Relaxed surfaces of RuCu2Y3 (P-3m1)

Miller indices refer to the conventional cell with roughly a = 4.9 Å, c = 6.0 Å. A slab's termination, or an adsorbate's site, needn't be the most stable one. Unless it was free, the lattice is the bulk crystal's, which may come from another functional.

A (11-20) slab (8 Cu, 4 Ru and 12 Y atoms), relaxed in r2SCAN:
24
Lattice="5.984 0 0 0 8.3993 0 0 0 22.574" pbc="T T F"
Y 2.992 0 7.518
Y 0.856 2.716 7.605
Y 5.128 5.683 7.605
Cu 3.913 2.783 7.908
Cu 2.07 5.617 7.908
Ru 0 0 8.01
Cu 1.998 1.403 9.84
Ru 0 4.2 9.845
Cu 3.986 6.997 9.84
Y 5.001 1.372 10.149
Y 2.992 4.2 10.095
Y 0.983 7.027 10.149
Y 0.983 2.827 12.425
Y 5.001 5.572 12.425
Y 2.992 0 12.479
Ru 0 0 12.729
Cu 3.986 2.797 12.734
Cu 1.998 5.602 12.734
Ru 0 4.2 14.564
Cu 2.07 1.417 14.665
Cu 3.913 6.982 14.665
Y 5.128 1.483 14.969
Y 0.856 6.916 14.969
Y 2.992 4.2 15.056

A (11-20) slab with Cl added as an adsorbate (1 Cl, 16 Cu, 8 Ru and 24 Y atoms), relaxed in r2SCAN with the first 24 atoms held:
49
Lattice="5.984 8.3993 0 -5.984 8.3993 0 0 0 22.574" pbc="T T F"
Y -2.992 8.399 6.268
Y 2.992 8.399 6.268
Y 0.856 2.716 6.355
Y -0.856 5.683 6.355
Y 0.856 11.116 6.355
Y -0.856 14.082 6.355
Cu -3.913 5.617 6.658
Cu 2.07 5.617 6.658
Cu -2.07 11.182 6.658
Cu 3.913 11.182 6.658
Ru 0 0 6.76
Ru 0 8.399 6.76
Ru 0 4.2 8.595
Cu -1.998 6.997 8.59
Cu 3.986 6.997 8.59
Cu -3.986 9.802 8.59
Cu 1.998 9.802 8.59
Ru 0 12.599 8.595
Y -2.992 4.2 8.845
Y 2.992 4.2 8.845
Y -5.001 7.027 8.899
Y 0.983 7.027 8.899
Y -0.983 9.772 8.899
Y 5.001 9.772 8.899
Y 0.958 2.826 11.176
Y -0.99 5.558 11.177
Y -3.001 8.387 11.219
Y 3.001 8.412 11.219
Y 0.99 11.24 11.177
Y -0.958 13.973 11.176
Ru 0 0 11.538
Cu -3.98 5.614 11.526
Cu 1.997 5.602 11.466
Ru 0 8.399 11.463
Cu -1.997 11.196 11.466
Cu 3.98 11.184 11.526
Ru 0.014 4.219 13.311
Cu 3.87 6.937 13.336
Cu -3.87 9.862 13.336
Ru -0.014 12.579 13.311
Cu -2.094 6.978 13.402
Cu 2.094 9.82 13.402
Y 0.838 6.914 13.698
Y -0.838 9.884 13.698
Y -0.847 1.461 13.829
Y -2.992 4.2 13.831
Y 2.992 4.2 13.797
Y 0.847 15.337 13.829
Cl 0 0 15.925

A (11-20) slab with Cl added as an adsorbate (1 Cl, 16 Cu, 8 Ru and 24 Y atoms), relaxed in r2SCAN with the first 24 atoms held:
49
Lattice="5.984 8.3993 0 -5.984 8.3993 0 0 0 22.574" pbc="T T F"
Y -2.992 8.399 6.268
Y 2.992 8.399 6.268
Y 0.856 2.716 6.355
Y -0.856 5.683 6.355
Y 0.856 11.116 6.355
Y -0.856 14.082 6.355
Cu -3.913 5.617 6.658
Cu 2.07 5.617 6.658
Cu -2.07 11.182 6.658
Cu 3.913 11.182 6.658
Ru 0 0 6.76
Ru 0 8.399 6.76
Ru 0 4.2 8.595
Cu -1.998 6.997 8.59
Cu 3.986 6.997 8.59
Cu -3.986 9.802 8.59
Cu 1.998 9.802 8.59
Ru 0 12.599 8.595
Y -2.992 4.2 8.845
Y 2.992 4.2 8.845
Y -5.001 7.027 8.899
Y 0.983 7.027 8.899
Y -0.983 9.772 8.899
Y 5.001 9.772 8.899
Y -0.962 13.956 11.148
Y 0.974 2.845 11.217
Y -0.964 5.581 11.211
Y -2.988 8.411 11.231
Y 2.997 8.424 11.197
Y 0.987 11.222 11.171
Cu -1.962 2.851 11.512
Cu -3.972 5.603 11.467
Cu 2.037 5.642 11.506
Ru -5.971 8.387 11.462
Ru 0.004 8.41 11.463
Cu -1.981 11.188 11.476
Cu 3.939 6.98 13.335
Ru 0.006 12.58 13.315
Cu -2.062 6.994 13.419
Cu -3.919 9.805 13.419
Cu 2.038 9.788 13.403
Ru -0.202 4.076 13.474
Y -0.905 1.461 13.712
Y 0.905 6.965 13.733
Y -0.86 9.874 13.733
Y 0.865 15.315 13.694
Y -2.918 12.617 13.815
Y 2.982 12.578 13.813
Cl 1.121 4.955 15.563

A (11-20) slab with Cl added as an adsorbate (1 Cl, 16 Cu, 8 Ru and 24 Y atoms), relaxed in r2SCAN with the first 24 atoms held:
49
Lattice="5.984 8.3993 0 -5.984 8.3993 0 0 0 22.574" pbc="T T F"
Y -2.992 8.399 6.268
Y 2.992 8.399 6.268
Y 0.856 2.716 6.355
Y -0.856 5.683 6.355
Y 0.856 11.116 6.355
Y -0.856 14.082 6.355
Cu -3.913 5.617 6.658
Cu 2.07 5.617 6.658
Cu -2.07 11.182 6.658
Cu 3.913 11.182 6.658
Ru 0 0 6.76
Ru 0 8.399 6.76
Ru 0 4.2 8.595
Cu -1.998 6.997 8.59
Cu 3.986 6.997 8.59
Cu -3.986 9.802 8.59
Cu 1.998 9.802 8.59
Ru 0 12.599 8.595
Y -2.992 4.2 8.845
Y 2.992 4.2 8.845
Y -5.001 7.027 8.899
Y 0.983 7.027 8.899
Y -0.983 9.772 8.899
Y 5.001 9.772 8.899
Y 0.993 2.849 11.18
Y -0.983 5.579 11.176
Y -2.987 8.399 11.228
Y 2.987 8.4 11.228
Y 0.983 11.219 11.176
Y -0.993 13.949 11.18
Ru 0 0 11.474
Cu -1.991 2.8 11.472
Cu 1.983 5.637 11.535
Ru 0 8.399 11.525
Cu -1.983 11.161 11.535
Cu 1.991 13.998 11.472
Ru -0.074 4.189 13.273
Ru 0.074 12.609 13.273
Cu -2.069 7 13.422
Cu 3.897 7.003 13.379
Cu -3.897 9.796 13.379
Cu 2.069 9.799 13.422
Y -0.851 1.488 13.706
Y 0.851 15.311 13.706
Y -2.992 4.2 13.806
Y 0.845 6.918 13.766
Y -0.845 9.881 13.766
Y 2.992 4.2 13.965
Cl 2.992 4.2 16.469

A (11-20) slab with OH added as an adsorbate (16 Cu, 1 H, 1 O, 8 Ru and 24 Y atoms), relaxed in r2SCAN with the first 24 atoms held:
50
Lattice="5.984 8.3993 0 -5.984 8.3993 0 0 0 22.574" pbc="T T F"
Y -2.992 8.399 6.268
Y 2.992 8.399 6.268
Y 0.856 2.716 6.355
Y -0.856 5.683 6.355
Y 0.856 11.116 6.355
Y -0.856 14.082 6.355
Cu -3.913 5.617 6.658
Cu 2.07 5.617 6.658
Cu -2.07 11.182 6.658
Cu 3.913 11.182 6.658
Ru 0 0 6.76
Ru 0 8.399 6.76
Ru 0 4.2 8.595
Cu -1.998 6.997 8.59
Cu 3.986 6.997 8.59
Cu -3.986 9.802 8.59
Cu 1.998 9.802 8.59
Ru 0 12.599 8.595
Y -2.992 4.2 8.845
Y 2.992 4.2 8.845
Y -5.001 7.027 8.899
Y 0.983 7.027 8.899
Y -0.983 9.772 8.899
Y 5.001 9.772 8.899
Y 0.99 2.841 11.18
Y -0.958 5.574 11.181
Y -2.986 8.412 11.212
Y 2.989 8.387 11.214
Y 0.955 11.227 11.177
Y -0.993 13.96 11.18
Ru 0 0.004 11.459
Cu -3.991 5.603 11.465
Cu 2.001 5.619 11.519
Ru 0 8.399 11.495
Cu -2.006 11.182 11.518
Cu 3.985 11.193 11.47
Ru -0.016 4.182 13.324
Cu -2.152 6.917 13.335
Cu 2.14 9.871 13.326
Ru 0.02 12.638 13.319
Cu 3.892 6.985 13.407
Cu -3.885 9.809 13.408
Y -0.829 1.494 13.703
Y 0.832 15.313 13.699
Y 2.984 4.197 13.824
Y 0.837 6.974 13.832
Y -0.839 9.823 13.825
Y 2.983 12.595 13.797
O -0.104 8.339 15.342
H -0.645 8.02 16.07

A (11-20) slab with OH added as an adsorbate (16 Cu, 1 H, 1 O, 8 Ru and 24 Y atoms), relaxed in r2SCAN with the first 24 atoms held:
50
Lattice="5.984 8.3993 0 -5.984 8.3993 0 0 0 22.574" pbc="T T F"
Y -2.992 8.399 6.268
Y 2.992 8.399 6.268
Y 0.856 2.716 6.355
Y -0.856 5.683 6.355
Y 0.856 11.116 6.355
Y -0.856 14.082 6.355
Cu -3.913 5.617 6.658
Cu 2.07 5.617 6.658
Cu -2.07 11.182 6.658
Cu 3.913 11.182 6.658
Ru 0 0 6.76
Ru 0 8.399 6.76
Ru 0 4.2 8.595
Cu -1.998 6.997 8.59
Cu 3.986 6.997 8.59
Cu -3.986 9.802 8.59
Cu 1.998 9.802 8.59
Ru 0 12.599 8.595
Y -2.992 4.2 8.845
Y 2.992 4.2 8.845
Y -5.001 7.027 8.899
Y 0.983 7.027 8.899
Y -0.983 9.772 8.899
Y 5.001 9.772 8.899
Y 0.976 2.833 11.204
Y -0.961 5.582 11.211
Y -2.981 8.404 11.234
Y 3 8.421 11.201
Y 0.991 11.217 11.178
Y -0.959 13.946 11.152
Cu -1.955 2.85 11.517
Cu -3.973 5.591 11.464
Cu 2.033 5.648 11.48
Ru -5.965 8.38 11.456
Ru 0.001 8.419 11.453
Cu -1.979 11.172 11.471
Cu 3.974 6.973 13.33
Ru 0.024 12.599 13.326
Ru -0.158 4.095 13.431
Cu -2.031 7.003 13.438
Cu -3.911 9.811 13.424
Cu 2.051 9.796 13.409
Y -0.889 1.461 13.705
Y 0.922 6.966 13.743
Y -0.855 9.888 13.738
Y 0.885 15.316 13.693
Y -2.969 12.611 13.807
Y 3.003 12.579 13.806
O 1.267 5.073 14.987
H 0.895 4.819 15.835
